Relaxed crystal structures

EuAu2 (Imma), relaxed in r2SCAN:
{"group": "Imma", "cell": {"a": 4.728, "b": 7.268, "c": 8.22}, "sites": [["Eu", "4e", 0, 0.25, 0.0359], ["Au", "8h", 0, 0.0396, 0.6637]]}

EuAu (Cmcm), relaxed in r2SCAN:
{"group": "Cmcm", "cell": {"a": 4.105, "b": 11.308, "c": 4.692}, "sites": [["Eu", "4c", 0, 0.1383, 0.25], ["Au", "4c", 0, 0.4184, 0.25]]}

RbEuAu3 (Imm2), relaxed in r2SCAN:
{"group": "Imm2", "cell": {"a": 4.98, "b": 5.549, "c": 9.731}, "sites": [["Au", "2a", 0, 0, 0], ["Au", "4d", 0, 0.248, 0.488], ["Eu", "2b", 0, 0.5, 0.1653], ["Rb", "2b", 0, 0.5, 0.7904]]}

NaEuAu2 (Amm2), relaxed in r2SCAN:
{"group": "Amm2", "cell": {"a": 4.562, "b": 4.068, "c": 11.018}, "sites": [["Eu", "2a", 0, 0, 0.147], ["Na", "2b", 0.5, 0, 0.8638], ["Au", "2a", 0, 0, 0.4275], ["Au", "2b", 0.5, 0, 0.5827]]}

EuAu2Al2 (I4/mmm), relaxed in r2SCAN:
{"group": "I4/mmm", "cell": {"a": 4.514, "c": 10.288}, "sites": [["Eu", "2a", 0, 0, 0], ["Au", "4d", 0, 0.5, 0.25], ["Al", "4e", 0, 0, 0.3715]]}

EuAu2P2 (I4/mmm), relaxed in r2SCAN:
{"group": "I4/mmm", "cell": {"a": 4.237, "c": 10.828}, "sites": [["Eu", "2a", 0, 0, 0], ["Au", "4d", 0, 0.5, 0.25], ["P", "4e", 0, 0, 0.3964]]}
